Relaxed structures from a DFT study of a free-standing 1.19 nm thick (101) film of WSi2 (I4/mmm); 12 atomic layers, both faces Si-terminated and cut 0.99 Å above the next W layer

They can include metastable forms, forms that only their symmetry keeps from distorting, and reference structures, such as a clean host or a free molecule. Many lattices were held, and may come from another functional.

A film (8 Si and 4 W atoms), relaxed in PBEsol:
12
Lattice="3.2138 0 0 1.6069 4.2191 0 0 0 25.9" pbc="T T F"
Si 3.214 1.145 7.617
W 3.214 3.59 8.584
Si 1.607 1.817 9.451
Si 3.214 0.018 10.467
W 3.214 2.431 11.486
Si 1.607 0.628 12.454
Si 1.607 3.044 13.446
W 3.214 1.241 14.414
Si 3.214 3.654 15.433
Si 1.607 1.855 16.449
W 3.214 0.082 17.316
Si 3.214 2.527 18.283

A film (8 Si and 4 W atoms), relaxed in r2SCAN:
12
Lattice="3.2138 0 0 1.6069 4.2191 0 0 0 25.9" pbc="T T F"
Si 3.214 1.158 7.607
W 3.214 3.612 8.568
Si 1.607 1.836 9.438
Si 3.214 0.027 10.452
W 3.214 2.437 11.481
Si 1.607 0.633 12.453
Si 1.607 3.039 13.447
W 3.214 1.235 14.419
Si 3.214 3.645 15.448
Si 1.607 1.837 16.462
W 3.214 0.06 17.332
Si 3.214 2.514 18.293
